Relaxed structures from a DFT study of an adlayer of OH on Rh(111)

They can include metastable forms and reference structures, such as a clean host or a free molecule. Learned potentials proposed many of the starting structures, and made any amorphous part.

A slab (HORh64), relaxed in rev-vdW-DF2 with the first 32 atoms held:
66
Lattice="10.7803 0 0 -5.3901 9.336 0 0 0 22.5" pbc="T T F"
Rh 0 1.556 6
Rh 2.695 1.556 6
Rh 5.39 1.556 6
Rh 8.085 1.556 6
Rh -1.347 3.89 6
Rh 1.347 3.89 6
Rh 4.043 3.89 6
Rh 6.738 3.89 6
Rh -2.695 6.224 6
Rh 0 6.224 6
Rh 2.695 6.224 6
Rh 5.39 6.224 6
Rh -4.043 8.558 6
Rh -1.348 8.558 6
Rh 1.348 8.558 6
Rh 4.043 8.558 6
Rh 1.347 0.778 8.2
Rh 4.043 0.778 8.2
Rh 6.738 0.778 8.2
Rh 9.433 0.778 8.2
Rh 0 3.112 8.2
Rh 2.695 3.112 8.2
Rh 5.39 3.112 8.2
Rh 8.085 3.112 8.2
Rh -1.347 5.446 8.2
Rh 1.347 5.446 8.2
Rh 4.043 5.446 8.2
Rh 6.738 5.446 8.2
Rh -2.695 7.78 8.2
Rh 0 7.78 8.2
Rh 2.695 7.78 8.2
Rh 5.39 7.78 8.2
Rh 2.692 0.004 10.361
Rh 5.384 0.002 10.363
Rh 8.081 0.003 10.358
Rh 10.776 0.001 10.36
Rh 1.343 2.338 10.363
Rh 4.039 2.336 10.364
Rh 6.733 2.338 10.363
Rh -1.351 2.361 10.401
Rh -0.006 4.671 10.356
Rh 2.689 4.67 10.363
Rh 5.386 4.668 10.361
Rh 8.082 4.671 10.358
Rh -4.024 6.991 10.398
Rh -1.352 7.003 10.358
Rh 1.322 6.992 10.401
Rh 4.039 7.005 10.36
Rh -0.002 1.55 12.53
Rh 2.686 1.559 12.531
Rh 5.387 1.558 12.53
Rh 8.076 1.551 12.528
Rh 1.375 3.874 12.525
Rh 4.036 3.896 12.531
Rh 6.697 3.877 12.525
Rh 2.7 6.229 12.53
Rh 5.371 6.229 12.53
Rh -4.057 8.572 12.53
Rh -1.356 8.6 12.526
Rh 1.348 8.569 12.528
Rh 4.037 8.562 12.528
Rh -1.353 3.852 12.565
Rh 0.031 6.248 12.565
Rh -2.742 6.251 12.566
O -1.367 5.459 13.994
H -1.384 5.468 14.968

A slab (HORh64), relaxed in rev-vdW-DF2 with the first 32 atoms held:
66
Lattice="10.7803 0 0 -5.3901 9.336 0 0 0 22.5" pbc="T T F"
Rh 0 1.556 6
Rh 2.695 1.556 6
Rh 5.39 1.556 6
Rh 8.085 1.556 6
Rh -1.347 3.89 6
Rh 1.347 3.89 6
Rh 4.043 3.89 6
Rh 6.738 3.89 6
Rh -2.695 6.224 6
Rh 0 6.224 6
Rh 2.695 6.224 6
Rh 5.39 6.224 6
Rh -4.043 8.558 6
Rh -1.348 8.558 6
Rh 1.348 8.558 6
Rh 4.043 8.558 6
Rh 1.347 0.778 8.2
Rh 4.043 0.778 8.2
Rh 6.738 0.778 8.2
Rh 9.433 0.778 8.2
Rh 0 3.112 8.2
Rh 2.695 3.112 8.2
Rh 5.39 3.112 8.2
Rh 8.085 3.112 8.2
Rh -1.347 5.446 8.2
Rh 1.347 5.446 8.2
Rh 4.043 5.446 8.2
Rh 6.738 5.446 8.2
Rh -2.695 7.78 8.2
Rh 0 7.78 8.2
Rh 2.695 7.78 8.2
Rh 5.39 7.78 8.2
Rh 2.691 0.002 10.364
Rh 5.385 0.006 10.367
Rh 8.08 0.026 10.403
Rh 10.774 0.002 10.361
Rh 1.343 2.339 10.361
Rh 4.037 2.338 10.364
Rh 6.736 2.337 10.367
Rh 9.427 2.337 10.36
Rh -0.026 4.66 10.403
Rh 2.682 4.676 10.361
Rh 5.392 4.667 10.365
Rh 8.082 4.668 10.367
Rh -1.355 7.003 10.367
Rh 1.336 7.009 10.366
Rh 4.029 7.01 10.361
Rh 6.731 7.005 10.364
Rh 0.044 1.531 12.515
Rh 2.695 1.561 12.53
Rh 5.364 1.558 12.53
Rh 1.354 3.895 12.532
Rh 4.022 3.9 12.527
Rh 6.676 3.925 12.518
Rh -2.71 6.246 12.53
Rh -0.015 6.225 12.533
Rh 2.684 6.231 12.529
Rh 5.372 6.237 12.527
Rh 4.042 8.55 12.532
Rh -4.047 8.556 12.53
Rh -1.35 8.559 12.53
Rh 1.339 8.57 12.533
Rh 8.097 1.557 12.588
Rh -1.343 3.88 12.588
O 8.524 2.859 14.189
H 9.203 2.467 14.776

A slab (HORh64), relaxed in rev-vdW-DF2 with the first 32 atoms held:
66
Lattice="10.7803 0 0 -5.3901 9.336 0 0 0 22.5" pbc="T T F"
Rh 0 1.556 6
Rh 2.695 1.556 6
Rh 5.39 1.556 6
Rh 8.085 1.556 6
Rh -1.347 3.89 6
Rh 1.347 3.89 6
Rh 4.043 3.89 6
Rh 6.738 3.89 6
Rh -2.695 6.224 6
Rh 0 6.224 6
Rh 2.695 6.224 6
Rh 5.39 6.224 6
Rh -4.043 8.558 6
Rh -1.348 8.558 6
Rh 1.348 8.558 6
Rh 4.043 8.558 6
Rh 1.347 0.778 8.2
Rh 4.043 0.778 8.2
Rh 6.738 0.778 8.2
Rh 9.433 0.778 8.2
Rh 0 3.112 8.2
Rh 2.695 3.112 8.2
Rh 5.39 3.112 8.2
Rh 8.085 3.112 8.2
Rh -1.347 5.446 8.2
Rh 1.347 5.446 8.2
Rh 4.043 5.446 8.2
Rh 6.738 5.446 8.2
Rh -2.695 7.78 8.2
Rh 0 7.78 8.2
Rh 2.695 7.78 8.2
Rh 5.39 7.78 8.2
Rh 2.691 0.006 10.367
Rh 5.385 0.026 10.401
Rh 8.08 0.003 10.362
Rh 10.777 0.002 10.362
Rh 1.343 2.337 10.363
Rh 4.044 2.335 10.371
Rh 6.733 2.337 10.356
Rh 9.427 2.337 10.362
Rh -0.014 4.676 10.359
Rh 2.692 4.67 10.352
Rh 5.39 4.666 10.371
Rh 8.061 4.659 10.401
Rh -1.359 7.009 10.366
Rh 1.334 7.01 10.359
Rh 4.037 7.004 10.363
Rh 6.73 7.003 10.367
Rh 8.128 1.531 12.514
Rh 0.003 1.56 12.527
Rh 2.672 1.561 12.534
Rh -1.339 3.896 12.529
Rh 1.33 3.9 12.525
Rh 3.978 3.927 12.503
Rh -2.709 6.226 12.533
Rh -0.011 6.23 12.528
Rh 2.677 6.234 12.525
Rh 5.374 6.242 12.534
Rh 1.347 8.548 12.528
Rh -4.045 8.56 12.53
Rh -1.356 8.569 12.532
Rh 4.041 8.553 12.527
Rh 5.4 1.558 12.591
Rh 6.741 3.88 12.591
O 6.045 2.734 14.212
H 5.302 3.165 14.686

A slab (HORh64), relaxed in rev-vdW-DF2 with the first 32 atoms held:
66
Lattice="10.7803 0 0 -5.3901 9.336 0 0 0 22.5" pbc="T T F"
Rh 0 1.556 6
Rh 2.695 1.556 6
Rh 5.39 1.556 6
Rh 8.085 1.556 6
Rh -1.347 3.89 6
Rh 1.347 3.89 6
Rh 4.043 3.89 6
Rh 6.738 3.89 6
Rh -2.695 6.224 6
Rh 0 6.224 6
Rh 2.695 6.224 6
Rh 5.39 6.224 6
Rh -4.043 8.558 6
Rh -1.348 8.558 6
Rh 1.348 8.558 6
Rh 4.043 8.558 6
Rh 1.347 0.778 8.2
Rh 4.043 0.778 8.2
Rh 6.738 0.778 8.2
Rh 9.433 0.778 8.2
Rh 0 3.112 8.2
Rh 2.695 3.112 8.2
Rh 5.39 3.112 8.2
Rh 8.085 3.112 8.2
Rh -1.347 5.446 8.2
Rh 1.347 5.446 8.2
Rh 4.043 5.446 8.2
Rh 6.738 5.446 8.2
Rh -2.695 7.78 8.2
Rh 0 7.78 8.2
Rh 2.695 7.78 8.2
Rh 5.39 7.78 8.2
Rh 2.69 4.671 10.34
Rh 2.69 0.007 10.355
Rh 5.387 0.004 10.366
Rh 8.081 0.003 10.364
Rh 10.772 0.005 10.362
Rh 1.343 2.347 10.382
Rh 4.041 2.348 10.378
Rh 6.734 2.336 10.362
Rh 9.428 2.336 10.364
Rh 0.006 4.662 10.381
Rh 5.377 4.663 10.378
Rh 8.08 4.669 10.366
Rh -1.344 7 10.353
Rh 1.355 6.999 10.381
Rh 4.029 6.999 10.382
Rh 6.729 7.003 10.355
Rh 2.692 1.524 12.52
Rh -0.015 1.555 12.531
Rh 5.391 1.554 12.532
Rh 8.079 1.56 12.533
Rh -1.365 3.89 12.531
Rh 6.74 3.89 12.532
Rh -2.702 6.231 12.525
Rh -0.04 6.247 12.523
Rh 5.416 6.243 12.52
Rh -4.048 8.561 12.523
Rh -1.357 8.56 12.525
Rh 1.338 8.573 12.531
Rh 4.036 8.571 12.531
Rh 1.327 3.887 12.571
Rh 4.048 3.887 12.574
Rh 2.687 6.243 12.571
O 2.701 4.665 14.051
H 2.73 4.648 15.026

A slab (H4O4Rh64), relaxed in rev-vdW-DF2 with the first 32 atoms held:
72
Lattice="10.7803 0 0 -5.3901 9.336 0 0 0 22.5" pbc="T T F"
Rh 0 1.556 6
Rh 2.695 1.556 6
Rh 5.39 1.556 6
Rh 8.085 1.556 6
Rh -1.347 3.89 6
Rh 1.347 3.89 6
Rh 4.043 3.89 6
Rh 6.738 3.89 6
Rh -2.695 6.224 6
Rh 0 6.224 6
Rh 2.695 6.224 6
Rh 5.39 6.224 6
Rh -4.043 8.558 6
Rh -1.348 8.558 6
Rh 1.348 8.558 6
Rh 4.043 8.558 6
Rh 1.347 0.778 8.2
Rh 4.043 0.778 8.2
Rh 6.738 0.778 8.2
Rh 9.433 0.778 8.2
Rh 0 3.112 8.2
Rh 2.695 3.112 8.2
Rh 5.39 3.112 8.2
Rh 8.085 3.112 8.2
Rh -1.347 5.446 8.2
Rh 1.347 5.446 8.2
Rh 4.043 5.446 8.2
Rh 6.738 5.446 8.2
Rh -2.695 7.78 8.2
Rh 0 7.78 8.2
Rh 2.695 7.78 8.2
Rh 5.39 7.78 8.2
Rh -0.002 0.003 10.448
Rh 2.675 0.003 10.362
Rh 8.099 0.002 10.359
Rh -1.346 2.337 10.363
Rh 1.337 2.34 10.358
Rh 4.03 2.344 10.352
Rh 6.739 2.343 10.35
Rh -2.675 4.68 10.419
Rh -0.003 4.675 10.358
Rh 2.671 4.681 10.426
Rh 5.387 4.679 10.37
Rh -1.357 7.004 10.36
Rh 1.349 7.004 10.363
Rh 4.048 6.999 10.367
Rh 6.725 6.999 10.372
Rh -0.001 9.331 10.362
Rh 2.723 1.563 12.518
Rh 5.383 1.577 12.521
Rh 8.046 1.566 12.52
Rh 4.044 3.868 12.521
Rh 6.732 3.868 12.52
Rh -0.007 6.261 12.522
Rh -1.317 8.598 12.507
Rh 1.301 8.603 12.51
Rh -0.004 1.514 12.57
Rh -1.387 3.931 12.569
Rh 1.377 3.93 12.569
Rh -2.696 6.239 12.599
Rh 2.686 6.242 12.587
Rh 5.385 6.175 12.569
Rh -4.031 8.559 12.591
Rh 4.016 8.564 12.586
O -0.008 3.116 13.993
O -3.174 7.515 14.165
O 3.139 7.527 14.157
O 5.368 6.309 14.646
H -3.969 7.061 14.61
H 3.933 7.072 14.606
H -0.006 3.121 14.967
H 5.362 5.409 15.019

A slab (H4O4Rh64), relaxed in rev-vdW-DF2 with the first 32 atoms held:
72
Lattice="10.7803 0 0 -5.3901 9.336 0 0 0 22.5" pbc="T T F"
Rh 0 1.556 6
Rh 2.695 1.556 6
Rh 5.39 1.556 6
Rh 8.085 1.556 6
Rh -1.347 3.89 6
Rh 1.347 3.89 6
Rh 4.043 3.89 6
Rh 6.738 3.89 6
Rh -2.695 6.224 6
Rh 0 6.224 6
Rh 2.695 6.224 6
Rh 5.39 6.224 6
Rh -4.043 8.558 6
Rh -1.348 8.558 6
Rh 1.348 8.558 6
Rh 4.043 8.558 6
Rh 1.347 0.778 8.2
Rh 4.043 0.778 8.2
Rh 6.738 0.778 8.2
Rh 9.433 0.778 8.2
Rh 0 3.112 8.2
Rh 2.695 3.112 8.2
Rh 5.39 3.112 8.2
Rh 8.085 3.112 8.2
Rh -1.347 5.446 8.2
Rh 1.347 5.446 8.2
Rh 4.043 5.446 8.2
Rh 6.738 5.446 8.2
Rh -2.695 7.78 8.2
Rh 0 7.78 8.2
Rh 2.695 7.78 8.2
Rh 5.39 7.78 8.2
Rh 2.675 0.001 10.361
Rh 8.098 0 10.358
Rh -1.347 2.341 10.372
Rh 1.338 2.344 10.364
Rh 4.029 2.343 10.353
Rh 6.74 2.344 10.353
Rh -2.677 4.68 10.42
Rh -0.003 4.676 10.358
Rh 2.673 4.68 10.425
Rh 5.388 4.673 10.377
Rh -1.358 7.003 10.356
Rh 1.351 7.003 10.359
Rh 4.047 6.991 10.367
Rh 6.727 6.992 10.37
Rh -0.001 9.332 10.362
Rh 5.387 9.324 10.422
Rh -0.002 1.5 12.52
Rh 2.704 1.566 12.521
Rh 5.382 1.577 12.522
Rh 8.063 1.568 12.522
Rh 4.03 3.864 12.523
Rh 6.747 3.863 12.521
Rh -0.008 6.277 12.509
Rh -1.318 8.602 12.505
Rh 1.303 8.607 12.51
Rh -1.347 3.92 12.588
Rh 1.34 3.92 12.591
Rh -2.698 6.242 12.597
Rh 2.688 6.243 12.584
Rh 5.386 6.167 12.573
Rh -4.034 8.554 12.589
Rh 4.016 8.558 12.585
O -0.007 3.598 14.183
O -3.18 7.518 14.164
O 3.145 7.526 14.158
O 5.369 6.302 14.647
H -3.974 7.061 14.612
H 3.938 7.07 14.608
H -0.003 4.36 14.797
H 5.364 5.405 15.029

A slab (H4O4Rh64), relaxed in rev-vdW-DF2 with the first 32 atoms held:
72
Lattice="10.7803 0 0 -5.3901 9.336 0 0 0 22.5" pbc="T T F"
Rh 0 1.556 6
Rh 2.695 1.556 6
Rh 5.39 1.556 6
Rh 8.085 1.556 6
Rh -1.347 3.89 6
Rh 1.347 3.89 6
Rh 4.043 3.89 6
Rh 6.738 3.89 6
Rh -2.695 6.224 6
Rh 0 6.224 6
Rh 2.695 6.224 6
Rh 5.39 6.224 6
Rh -4.043 8.558 6
Rh -1.348 8.558 6
Rh 1.348 8.558 6
Rh 4.043 8.558 6
Rh 1.347 0.778 8.2
Rh 4.043 0.778 8.2
Rh 6.738 0.778 8.2
Rh 9.433 0.778 8.2
Rh 0 3.112 8.2
Rh 2.695 3.112 8.2
Rh 5.39 3.112 8.2
Rh 8.085 3.112 8.2
Rh -1.347 5.446 8.2
Rh 1.347 5.446 8.2
Rh 4.043 5.446 8.2
Rh 6.738 5.446 8.2
Rh -2.695 7.78 8.2
Rh 0 7.78 8.2
Rh 2.695 7.78 8.2
Rh 5.39 7.78 8.2
Rh 2.679 0.001 10.358
Rh 5.392 0.025 10.4
Rh 8.098 0.002 10.361
Rh -1.348 2.337 10.367
Rh 1.339 2.341 10.355
Rh 4.033 2.344 10.353
Rh 6.737 2.343 10.355
Rh -2.701 4.69 10.384
Rh 0.005 4.682 10.357
Rh 2.71 4.681 10.423
Rh 5.383 4.67 10.374
Rh -1.35 7.012 10.357
Rh 1.355 7.008 10.367
Rh 4.051 6.997 10.371
Rh 6.726 7 10.373
Rh 5.387 9.316 10.42
Rh -0.01 1.549 12.529
Rh 2.639 1.556 12.504
Rh 8.096 1.576 12.525
Rh -1.336 3.907 12.525
Rh 1.321 3.905 12.53
Rh 6.798 3.89 12.498
Rh -0.001 6.226 12.525
Rh -1.32 8.585 12.507
Rh 1.304 8.609 12.517
Rh 5.37 1.576 12.597
Rh 4.01 3.857 12.575
Rh -2.68 6.234 12.592
Rh 2.684 6.236 12.583
Rh 5.388 6.179 12.558
Rh -4.035 8.55 12.597
Rh 4.019 8.56 12.59
O 4.893 2.863 14.218
O -3.18 7.492 14.167
O 3.146 7.515 14.163
O 5.371 6.237 14.621
H -3.966 7.019 14.609
H 3.932 7.049 14.609
H 4.204 2.427 14.759
H 5.345 5.324 14.968

A slab (H6O6Rh64), relaxed in rev-vdW-DF2 with the first 32 atoms held:
76
Lattice="10.7803 0 0 -5.3901 9.336 0 0 0 22.5" pbc="T T F"
Rh 0 1.556 6
Rh 2.695 1.556 6
Rh 5.39 1.556 6
Rh 8.085 1.556 6
Rh -1.347 3.89 6
Rh 1.347 3.89 6
Rh 4.043 3.89 6
Rh 6.738 3.89 6
Rh -2.695 6.224 6
Rh 0 6.224 6
Rh 2.695 6.224 6
Rh 5.39 6.224 6
Rh -4.043 8.558 6
Rh -1.348 8.558 6
Rh 1.348 8.558 6
Rh 4.043 8.558 6
Rh 1.347 0.778 8.2
Rh 4.043 0.778 8.2
Rh 6.738 0.778 8.2
Rh 9.433 0.778 8.2
Rh 0 3.112 8.2
Rh 2.695 3.112 8.2
Rh 5.39 3.112 8.2
Rh 8.085 3.112 8.2
Rh -1.347 5.446 8.2
Rh 1.347 5.446 8.2
Rh 4.043 5.446 8.2
Rh 6.738 5.446 8.2
Rh -2.695 7.78 8.2
Rh 0 7.78 8.2
Rh 2.695 7.78 8.2
Rh 5.39 7.78 8.2
Rh 5.382 0 10.346
Rh 4.031 2.349 10.344
Rh 2.679 0.003 10.354
Rh 1.328 2.344 10.352
Rh 6.743 2.345 10.367
Rh 9.427 2.338 10.364
Rh -2.684 4.667 10.43
Rh -0.011 4.7 10.395
Rh 2.672 4.677 10.417
Rh 5.41 4.663 10.392
Rh -1.354 7 10.36
Rh 1.351 7.006 10.352
Rh 4.056 6.992 10.364
Rh 6.729 6.998 10.365
Rh 2.688 9.326 10.393
Rh 10.765 0.005 10.451
Rh 8.057 1.54 12.52
Rh 2.712 1.575 12.509
Rh 5.366 1.58 12.501
Rh 4.032 3.866 12.519
Rh 5.415 6.2 12.546
Rh -1.363 8.629 12.484
Rh 1.289 8.608 12.536
Rh -0.008 1.511 12.57
Rh -1.36 3.937 12.56
Rh 1.385 3.919 12.566
Rh 6.745 3.87 12.599
Rh 2.757 6.213 12.557
Rh -2.679 6.253 12.573
Rh 0.046 6.271 12.594
Rh 4.016 8.539 12.615
Rh -4.03 8.573 12.588
O -0.007 3.115 13.996
O -3.131 7.538 14.133
O 3.233 7.393 14.22
O 0.499 7.564 14.173
O 6.677 3.875 14.602
O 5.508 6.249 14.589
H 4.046 6.94 14.627
H -3.942 7.064 14.57
H 1.344 7.311 14.625
H 6.433 2.985 14.919
H 5.777 5.324 14.853
H -0.036 3.145 14.969

A slab (H6O6Rh64), relaxed in rev-vdW-DF2 with the first 32 atoms held:
76
Lattice="10.7803 0 0 -5.3901 9.336 0 0 0 22.5" pbc="T T F"
Rh 0 1.556 6
Rh 2.695 1.556 6
Rh 5.39 1.556 6
Rh 8.085 1.556 6
Rh -1.347 3.89 6
Rh 1.347 3.89 6
Rh 4.043 3.89 6
Rh 6.738 3.89 6
Rh -2.695 6.224 6
Rh 0 6.224 6
Rh 2.695 6.224 6
Rh 5.39 6.224 6
Rh -4.043 8.558 6
Rh -1.348 8.558 6
Rh 1.348 8.558 6
Rh 4.043 8.558 6
Rh 1.347 0.778 8.2
Rh 4.043 0.778 8.2
Rh 6.738 0.778 8.2
Rh 9.433 0.778 8.2
Rh 0 3.112 8.2
Rh 2.695 3.112 8.2
Rh 5.39 3.112 8.2
Rh 8.085 3.112 8.2
Rh -1.347 5.446 8.2
Rh 1.347 5.446 8.2
Rh 4.043 5.446 8.2
Rh 6.738 5.446 8.2
Rh -2.695 7.78 8.2
Rh 0 7.78 8.2
Rh 2.695 7.78 8.2
Rh 5.39 7.78 8.2
Rh 1.355 2.321 10.343
Rh 4.031 2.327 10.337
Rh 6.739 2.336 10.339
Rh 9.425 2.334 10.344
Rh -0.008 4.67 10.335
Rh -0.005 9.325 10.346
Rh -2.683 4.667 10.392
Rh 2.676 4.66 10.403
Rh 5.363 4.657 10.398
Rh -1.364 6.988 10.427
Rh 1.346 7.001 10.36
Rh 4.034 6.968 10.439
Rh 6.732 6.995 10.363
Rh 2.703 9.297 10.416
Rh 5.387 9.328 10.352
Rh -2.691 9.317 10.451
Rh -0.026 1.553 12.465
Rh 5.422 1.59 12.467
Rh 8.082 1.567 12.511
Rh 6.762 3.833 12.509
Rh 1.285 3.864 12.488
Rh -0.005 6.23 12.52
Rh 2.718 1.561 12.581
Rh 4.03 3.848 12.589
Rh -1.344 3.888 12.601
Rh -2.728 6.236 12.607
Rh 2.655 6.241 12.628
Rh 5.371 6.16 12.557
Rh -4.068 8.622 12.572
Rh -1.336 8.575 12.599
Rh 1.334 8.637 12.569
Rh 4.046 8.575 12.598
O 3.373 2.695 14.235
O 0.042 3.662 14.192
O 6.691 5.989 14.183
O 1.263 6.114 14.239
O 5.418 8.471 14.267
O 0.028 8.557 14.271
H 0.192 4.539 14.626
H 5.392 0.088 14.725
H 2.615 3.127 14.682
H 6.526 6.838 14.659
H 1.113 6.995 14.655
H -5.379 9.326 14.742

A slab (H6O6Rh64), relaxed in rev-vdW-DF2 with the first 32 atoms held:
76
Lattice="10.7803 0 0 -5.3901 9.336 0 0 0 22.5" pbc="T T F"
Rh 0 1.556 6
Rh 2.695 1.556 6
Rh 5.39 1.556 6
Rh 8.085 1.556 6
Rh -1.347 3.89 6
Rh 1.347 3.89 6
Rh 4.043 3.89 6
Rh 6.738 3.89 6
Rh -2.695 6.224 6
Rh 0 6.224 6
Rh 2.695 6.224 6
Rh 5.39 6.224 6
Rh -4.043 8.558 6
Rh -1.348 8.558 6
Rh 1.348 8.558 6
Rh 4.043 8.558 6
Rh 1.347 0.778 8.2
Rh 4.043 0.778 8.2
Rh 6.738 0.778 8.2
Rh 9.433 0.778 8.2
Rh 0 3.112 8.2
Rh 2.695 3.112 8.2
Rh 5.39 3.112 8.2
Rh 8.085 3.112 8.2
Rh -1.347 5.446 8.2
Rh 1.347 5.446 8.2
Rh 4.043 5.446 8.2
Rh 6.738 5.446 8.2
Rh -2.695 7.78 8.2
Rh 0 7.78 8.2
Rh 2.695 7.78 8.2
Rh 5.39 7.78 8.2
Rh 8.101 0.007 10.348
Rh 4.035 2.344 10.35
Rh 6.74 2.346 10.346
Rh 0.01 0.004 10.45
Rh 5.389 0.025 10.389
Rh -1.336 2.343 10.353
Rh 1.34 2.335 10.366
Rh -2.677 4.679 10.414
Rh 0.002 4.699 10.397
Rh 2.711 4.681 10.409
Rh 5.394 4.673 10.361
Rh -1.351 7.007 10.357
Rh 1.349 7.004 10.359
Rh 4.057 7.005 10.363
Rh 6.731 7.001 10.377
Rh -2.686 9.322 10.398
Rh 2.663 1.553 12.511
Rh 8.061 1.566 12.5
Rh 1.376 3.933 12.501
Rh 6.777 3.893 12.49
Rh 1.358 8.637 12.464
Rh -0.019 1.552 12.598
Rh 5.372 1.596 12.588
Rh -1.351 3.894 12.58
Rh 4.016 3.861 12.569
Rh -2.733 6.231 12.591
Rh -0.003 6.235 12.587
Rh 2.702 6.235 12.569
Rh 5.371 6.18 12.551
Rh -4.039 8.558 12.617
Rh -1.304 8.584 12.567
Rh 4.02 8.554 12.586
O -0.673 2.752 14.214
O 4.887 2.873 14.23
O -3.282 7.45 14.185
O -0.426 7.486 14.187
O 3.105 7.51 14.165
O 5.282 6.192 14.621
H 3.883 7.029 14.616
H 6.7 6.981 14.603
H 0.372 7.839 14.637
H 0.052 3.198 14.7
H 4.191 2.424 14.753
H 5.255 5.27 14.944

A slab (H6O6Rh64), relaxed in rev-vdW-DF2 with the first 32 atoms held:
76
Lattice="10.7803 0 0 -5.3901 9.336 0 0 0 22.5" pbc="T T F"
Rh 0 1.556 6
Rh 2.695 1.556 6
Rh 5.39 1.556 6
Rh 8.085 1.556 6
Rh -1.347 3.89 6
Rh 1.347 3.89 6
Rh 4.043 3.89 6
Rh 6.738 3.89 6
Rh -2.695 6.224 6
Rh 0 6.224 6
Rh 2.695 6.224 6
Rh 5.39 6.224 6
Rh -4.043 8.558 6
Rh -1.348 8.558 6
Rh 1.348 8.558 6
Rh 4.043 8.558 6
Rh 1.347 0.778 8.2
Rh 4.043 0.778 8.2
Rh 6.738 0.778 8.2
Rh 9.433 0.778 8.2
Rh 0 3.112 8.2
Rh 2.695 3.112 8.2
Rh 5.39 3.112 8.2
Rh 8.085 3.112 8.2
Rh -1.347 5.446 8.2
Rh 1.347 5.446 8.2
Rh 4.043 5.446 8.2
Rh 6.738 5.446 8.2
Rh -2.695 7.78 8.2
Rh 0 7.78 8.2
Rh 2.695 7.78 8.2
Rh 5.39 7.78 8.2
Rh 4.025 2.34 10.348
Rh 6.729 2.341 10.338
Rh 8.072 4.671 10.349
Rh -1.355 7.005 10.335
Rh 6.718 7.009 10.338
Rh -0.011 9.335 10.345
Rh 2.671 0.025 10.421
Rh 10.77 0.005 10.361
Rh 9.429 2.339 10.368
Rh 1.311 2.352 10.449
Rh -0.019 4.674 10.421
Rh 2.693 4.666 10.363
Rh 1.345 6.994 10.352
Rh 4.024 7.005 10.441
Rh 2.672 9.32 10.383
Rh 5.384 4.677 10.451
Rh 5.413 1.523 12.483
Rh 8.017 1.527 12.46
Rh -2.683 6.241 12.472
Rh -0.045 6.268 12.524
Rh -1.377 8.583 12.499
Rh 3.997 8.576 12.549
Rh -0.011 1.536 12.605
Rh 2.712 1.56 12.602
Rh 4.11 3.824 12.56
Rh -1.383 3.913 12.589
Rh 1.292 3.918 12.567
Rh 6.76 3.891 12.593
Rh 2.733 6.16 12.586
Rh 5.41 6.236 12.604
Rh -4.003 8.522 12.554
Rh 1.328 8.525 12.601
O 9.993 0.403 14.241
O 8.091 3.69 14.232
O 1.897 5.125 14.231
O 6.141 7.39 14.211
O 0.437 7.475 14.186
O 3.324 2.787 14.268
H 1.082 6.888 14.65
H 9.26 0.864 14.698
H 4.053 2.33 14.733
H 2.548 4.515 14.655
H 5.468 7.956 14.654
H 8.091 4.518 14.756

A slab (H8O8Rh64), relaxed in rev-vdW-DF2 with the first 32 atoms held:
80
Lattice="10.7803 0 0 -5.3901 9.336 0 0 0 22.5" pbc="T T F"
Rh 0 1.556 6
Rh 2.695 1.556 6
Rh 5.39 1.556 6
Rh 8.085 1.556 6
Rh -1.347 3.89 6
Rh 1.347 3.89 6
Rh 4.043 3.89 6
Rh 6.738 3.89 6
Rh -2.695 6.224 6
Rh 0 6.224 6
Rh 2.695 6.224 6
Rh 5.39 6.224 6
Rh -4.043 8.558 6
Rh -1.348 8.558 6
Rh 1.348 8.558 6
Rh 4.043 8.558 6
Rh 1.347 0.778 8.2
Rh 4.043 0.778 8.2
Rh 6.738 0.778 8.2
Rh 9.433 0.778 8.2
Rh 0 3.112 8.2
Rh 2.695 3.112 8.2
Rh 5.39 3.112 8.2
Rh 8.085 3.112 8.2
Rh -1.347 5.446 8.2
Rh 1.347 5.446 8.2
Rh 4.043 5.446 8.2
Rh 6.738 5.446 8.2
Rh -2.695 7.78 8.2
Rh 0 7.78 8.2
Rh 2.695 7.78 8.2
Rh 5.39 7.78 8.2
Rh 4.039 2.341 10.335
Rh 1.341 7.009 10.343
Rh 2.672 0.025 10.393
Rh 5.381 0.022 10.372
Rh -1.338 2.343 10.353
Rh 1.319 2.332 10.382
Rh 6.771 2.329 10.368
Rh -0.014 4.707 10.376
Rh 2.674 4.673 10.39
Rh 5.366 4.658 10.389
Rh 8.064 4.685 10.408
Rh -1.37 7.016 10.353
Rh 4.049 7.019 10.397
Rh 6.712 7.01 10.37
Rh 2.692 9.321 10.378
Rh 10.755 0.014 10.491
Rh 5.473 1.568 12.538
Rh 8.113 1.561 12.505
Rh 3.997 3.865 12.525
Rh -1.372 3.98 12.505
Rh 1.304 3.962 12.515
Rh 2.71 6.187 12.535
Rh -1.343 8.61 12.479
Rh 1.292 8.555 12.521
Rh 2.787 1.551 12.553
Rh 6.774 3.847 12.566
Rh -2.707 6.23 12.584
Rh 5.408 6.153 12.553
Rh 0.003 6.261 12.587
Rh -3.998 8.53 12.587
Rh 0.118 1.61 12.685
Rh 4.031 8.438 12.681
O 9.408 0.818 13.989
O 3.275 2.776 14.227
O 0.61 2.991 14.216
O -3.163 7.48 14.178
O 0.471 7.544 14.173
O 5.993 2.782 14.293
O 3.179 7.235 14.255
H 1.48 2.763 14.634
O 5.456 6.106 14.63
H 3.988 6.757 14.644
H -3.939 6.986 14.611
H 1.304 7.249 14.622
H 6.747 2.35 14.741
H 4.122 2.503 14.653
H 5.551 5.176 14.914
H 9.492 0.88 14.959
